Relaxed structures: Fm-3m Li2S(110) on F-43m GaN(110)

2 cells of Li2S(110) on 3 of GaN(110), with [001] along [1-1-2]; the film is strained by −2.7% and −2.7% in the plane and +1.2% along its normal. The learned potential PET-MAD placed the film on the substrate, for up to three pairs of terminations. DFT then relaxed up to 6 Å on each side of the interface, with the rest of the substrate held and the rest of the film rigid, and the same atoms of each slab alone.

The interface (36 Ga, 36 Li, 36 N and 18 S atoms), relaxed in r2SCAN+rVV10:
126
Lattice="3.1795 4.4965 0 -6.359 4.4965 0 0 0 50.4" pbc="T T F"
N -3.177 3.362 7.315
N 0.003 3.362 7.315
N -3.177 7.858 7.315
Ga -1.588 2.466 7.543
Ga 1.592 2.466 7.543
Ga -1.588 6.962 7.543
Ga 0.002 0.015 8.873
Ga -3.177 4.512 8.873
Ga 0.002 4.512 8.873
N -4.768 5.612 8.912
N -1.588 5.612 8.912
N 1.591 5.612 8.912
Ga -1.589 2.258 10.524
Ga 1.591 2.258 10.524
N -3.179 3.382 10.497
N 0.001 3.382 10.497
Ga -1.589 6.754 10.524
N -3.179 7.878 10.497
Ga 0 0 12.09
N -1.59 1.124 12.09
Ga -3.179 4.497 12.09
Ga 0 4.497 12.09
N -4.769 5.621 12.09
N -1.59 5.621 12.09
Ga -1.59 2.248 13.68
Ga 1.59 2.248 13.68
N -3.179 3.372 13.68
N 0 3.372 13.68
Ga -1.59 6.745 13.68
N -3.179 7.869 13.68
Ga 0 0 15.27
N -1.59 1.124 15.27
Ga -3.179 4.497 15.27
Ga 0 4.497 15.27
N -4.769 5.621 15.27
N -1.59 5.621 15.27
Ga -1.59 2.248 16.86
Ga 1.59 2.248 16.86
N -3.179 3.372 16.86
N 0 3.372 16.86
Ga -1.59 6.745 16.86
N -3.179 7.869 16.86
Ga 0 0 18.449
N -1.59 1.124 18.449
Ga -3.179 4.497 18.449
Ga 0 4.497 18.449
N -4.769 5.621 18.449
N -1.59 5.621 18.449
Ga -1.593 2.253 20.017
N -3.184 3.371 20.03
N 0 3.363 20.019
Ga -1.594 6.745 20.041
Ga -4.765 6.74 20.05
N -3.179 7.872 20.052
N -1.585 1.123 21.582
Ga -6.354 4.502 21.65
Ga -3.2 4.499 21.619
Ga 0.007 4.504 21.568
N -4.772 5.638 21.645
N -1.599 5.611 21.623
Ga -1.594 2.286 23.146
N -3.211 3.334 23.173
N 0.02 3.359 23.185
Ga -1.636 6.738 23.241
Ga -4.731 6.727 23.302
N -3.18 7.889 23.279
Ga -0.011 4.775 24.451
N -1.602 1.183 24.695
Ga 0 0.17 24.789
Ga -3.188 4.438 24.76
N -4.704 5.608 24.849
N -1.647 5.56 24.813
Li -1.018 2.276 26.288
Li -2.162 6.741 26.421
S -3.195 3.131 26.797
Li -4.476 5.274 26.913
S 2.896 4.51 27.127
Li 0.605 5.18 27.161
Li -2.62 3.911 28.936
S -0.265 3.894 28.934
Li 0.451 1.548 28.984
S -3.468 6.066 28.995
Li -1.127 6.184 29.049
Li 2.081 3.715 29.119
S -0.289 0.491 31.021
S -3.452 2.741 30.992
Li -1.061 2.771 30.994
Li -4.246 4.987 30.997
Li 0.502 4.984 31.003
Li -2.676 7.211 31.025
Li 0.503 1.601 33.038
Li -2.677 3.849 33.038
S -0.284 3.862 33.038
Li 2.111 3.874 33.038
S -3.463 6.11 33.038
Li -1.069 6.123 33.038
S -0.284 0.49 35.064
S -3.463 2.738 35.064
Li -1.069 2.75 35.064
Li -4.249 4.999 35.064
Li 0.503 4.973 35.064
Li -2.677 7.222 35.064
Li 0.503 1.601 37.09
Li -2.677 3.849 37.09
S -0.284 3.862 37.09
Li 2.111 3.874 37.09
S -3.463 6.11 37.09
Li -1.069 6.123 37.09
S -0.284 0.489 39.089
S -3.463 2.738 39.089
Li -1.071 2.75 39.103
Li -4.251 4.998 39.103
Li 0.504 4.974 39.104
Li -2.676 7.222 39.104
Li 0.49 1.586 41.119
Li -2.689 3.834 41.119
Li 2.119 3.888 41.116
Li -1.061 6.136 41.116
S -0.285 3.862 41.151
S -3.465 6.11 41.151
S -0.285 0.488 43.128
Li -1.151 2.64 43.051
S -3.465 2.736 43.128
Li -4.33 4.888 43.051
Li 0.575 5.079 43.056
Li -2.604 7.327 43.056

The strained slab of Fm-3m Li2S(110) alone (36 Li and 18 S atoms), relaxed in r2SCAN+rVV10:
54
Lattice="3.1795 4.4965 0 -6.359 4.4965 0 0 0 30.24" pbc="T T F"
S -0.29 0.488 7.057
Li -1.155 2.64 7.134
S -3.469 2.736 7.057
Li -4.335 4.887 7.138
Li 0.571 5.079 7.132
Li -2.61 7.327 7.127
S -0.289 3.862 9.034
S -3.469 6.111 9.033
Li 0.488 1.589 9.065
Li -2.691 3.836 9.065
Li 2.115 3.886 9.066
Li -1.065 6.136 9.065
S -0.288 0.49 11.094
S -3.468 2.739 11.094
Li -1.075 2.749 11.081
Li -4.254 4.997 11.08
Li 0.498 4.975 11.079
Li -2.682 7.223 11.079
Li 0.498 1.602 13.093
Li -2.682 3.85 13.093
S -0.288 3.863 13.093
Li 2.106 3.875 13.093
S -3.468 6.111 13.093
Li -1.074 6.123 13.093
S -0.288 0.49 15.119
S -3.468 2.739 15.119
Li -1.074 2.751 15.119
Li -4.253 4.999 15.119
Li 0.498 4.974 15.119
Li -2.682 7.223 15.119
Li 0.498 1.602 17.145
Li -2.682 3.85 17.145
S -0.288 3.863 17.145
Li 2.106 3.875 17.145
S -3.468 6.111 17.145
Li -1.074 6.123 17.145
S -0.288 0.49 19.144
S -3.468 2.738 19.144
Li -1.076 2.75 19.158
Li -4.255 4.999 19.158
Li 0.5 4.975 19.159
Li -2.68 7.223 19.159
Li 0.486 1.586 21.174
Li -2.694 3.835 21.174
S -0.29 3.862 21.206
Li 2.114 3.889 21.171
S -3.469 6.111 21.206
Li -1.065 6.137 21.171
Li -1.155 2.64 23.106
Li -4.335 4.889 23.106
Li 0.571 5.08 23.11
Li -2.609 7.328 23.11
S -0.29 0.489 23.183
S -3.469 2.737 23.183
